Relaxed point defects in Co2Ir (Cm)

Each is one defect in a periodic cell, named by the atoms that it adds and removes. Nearby atoms may have rearranged, and its site needn't be the most stable one. Unless it was free, the lattice is the bulk crystal's, which may come from another functional.

Mg in place of one Co atom (Co39Ir20Mg, net moment 84.5 μB), relaxed in r2SCAN:
60
Lattice="-3.1958 6.5951 -5.8848 -6.3916 0 -11.7695 -9.4062 0 0.0154" pbc="T T T"
Ir -11.01 5.262 -15.986
Co -8.54 5.263 -15.59
Co -14.705 2.604 -14.048
Co -9.979 3.922 -14.044
Co -14.81 5.214 -13.985
Co -12.123 2.594 -13.703
Co -16.84 3.925 -13.693
Co -12.038 5.181 -13.65
Ir -13.672 1.315 -12.115
Ir -8.961 2.624 -12.101
Ir -13.653 3.946 -12.127
Ir -8.951 5.27 -12.129
Co -6.397 0 -11.763
Co -11.121 1.329 -11.828
Co -15.797 2.646 -11.756
Co -11.089 3.947 -11.752
Co -15.787 5.277 -11.74
Ir -12.605 0 -10.077
Ir -7.815 1.334 -10.101
Ir -12.544 2.632 -10.097
Ir -7.855 3.966 -10.094
Ir -12.564 5.278 -10.109
Mg -10.057 0 -9.665
Co -5.345 1.332 -9.705
Co -10.042 2.716 -9.661
Co -5.339 3.954 -9.739
Co -10.057 5.299 -9.722
Co -6.825 0 -8.162
Co -6.784 2.673 -8.159
Co -11.509 3.991 -8.163
Co -6.771 5.288 -8.18
Co -11.615 1.381 -8.1
Co -13.639 0 -7.803
Co -8.842 1.414 -7.765
Co -13.645 2.671 -7.809
Co -8.927 4.001 -7.818
Co -13.644 5.285 -7.83
Ir -10.433 0 -6.31
Ir -5.755 1.325 -6.244
Ir -10.457 2.649 -6.242
Ir -5.765 3.972 -6.216
Ir -10.477 5.28 -6.23
Co -7.89 0 -5.869
Co -12.591 1.318 -5.855
Co -7.893 2.648 -5.868
Co -12.602 3.949 -5.871
Co -7.925 5.266 -5.943
Ir -4.66 0 -4.218
Ir -9.368 1.317 -4.224
Ir -4.659 2.629 -4.21
Ir -9.348 3.963 -4.213
Co -2.139 0 -3.883
Co -2.143 2.641 -3.854
Co -6.861 1.296 -3.837
Co -6.846 3.879 -3.777
Co -8.309 0 -2.282
Co -3.575 1.307 -2.295
Co -5.741 0 -1.946
Co -10.449 1.311 -1.945
Ir -2.538 0 -0.366

Mg in place of one Ir atom (Co40Ir19Mg, net moment 86.1 μB), relaxed in r2SCAN:
60
Lattice="-3.1958 6.5951 -5.8848 -6.3916 0 -11.7695 -9.4062 0 0.0154" pbc="T T T"
Ir -11.044 5.276 -15.984
Co -8.537 5.28 -15.594
Co -14.694 2.613 -14.06
Co -9.987 3.948 -14.054
Co -14.716 5.235 -14.054
Co -12.13 2.609 -13.707
Co -16.829 3.937 -13.704
Co -12.054 5.227 -13.702
Ir -13.655 1.323 -12.116
Ir -8.956 2.638 -12.121
Ir -13.656 3.96 -12.131
Ir -8.948 5.272 -12.133
Co -15.8 2.632 -11.761
Co -11.095 3.96 -11.754
Co -6.413 5.25 -11.755
Co -15.79 0.002 -11.743
Co -11.09 1.319 -11.742
Ir -12.546 0.002 -10.076
Ir -7.849 1.324 -10.099
Ir -12.562 2.646 -10.096
Ir -7.855 3.959 -10.095
Ir -12.551 5.28 -10.082
Co -5.342 1.32 -9.709
Co -10.047 2.651 -9.707
Co -5.346 3.969 -9.738
Co -10.046 5.291 -9.713
Co -10.04 0.003 -9.635
Co -6.799 0.002 -8.162
Co -11.52 1.365 -8.17
Co -6.791 2.652 -8.169
Co -11.498 3.986 -8.175
Co -6.79 5.281 -8.163
Co -13.588 0.003 -7.785
Co -8.858 1.373 -7.817
Co -13.633 2.663 -7.819
Co -8.934 3.991 -7.822
Co -13.637 5.289 -7.806
Mg -10.45 0.003 -6.253
Ir -5.752 1.328 -6.248
Ir -10.46 2.639 -6.247
Ir -5.761 3.962 -6.236
Ir -10.459 5.277 -6.231
Co -7.863 0.002 -5.872
Co -3.217 1.351 -5.87
Co -7.899 2.64 -5.869
Co -12.604 3.968 -5.876
Co -7.894 5.281 -5.857
Ir -4.649 0.003 -4.221
Ir -9.356 1.319 -4.197
Ir -4.659 2.641 -4.211
Ir -9.366 3.953 -4.211
Co -2.15 2.63 -3.853
Co -2.173 0.002 -3.798
Co -6.85 1.309 -3.828
Co -6.851 3.949 -3.822
Co -8.303 0.002 -2.274
Co -3.594 1.319 -2.278
Co -5.722 0.002 -1.926
Co -10.441 1.311 -1.921
Ir -2.564 0.002 -0.34
